Relaxed crystal structures

SrLaMgRuO6 (P21), relaxed in r2SCAN:
{"group": "P2_1", "cell": {"a": 5.584, "b": 5.572, "c": 9.65, "beta": 125.25}, "sites": [["La", "2a", 0.2522, 0.032, 0.4999], ["Sr", "2a", 0.743, 0.9838, 0], ["Mg", "2a", 0.0028, 0.0071, 0.7538], ["Ru", "2a", 0.5012, 0.0061, 0.2489], ["O", "2a", 0.2007, 0.0141, 0.0096], ["O", "2a", 0.8127, 0.9954, 0.4959], ["O", "2a", 0.2522, 0.7212, 0.7734], ["O", "2a", 0.727, 0.2884, 0.7076], ["O", "2a", 0.3112, 0.2324, 0.774], ["O", "2a", 0.6748, 0.7765, 0.7073]]}
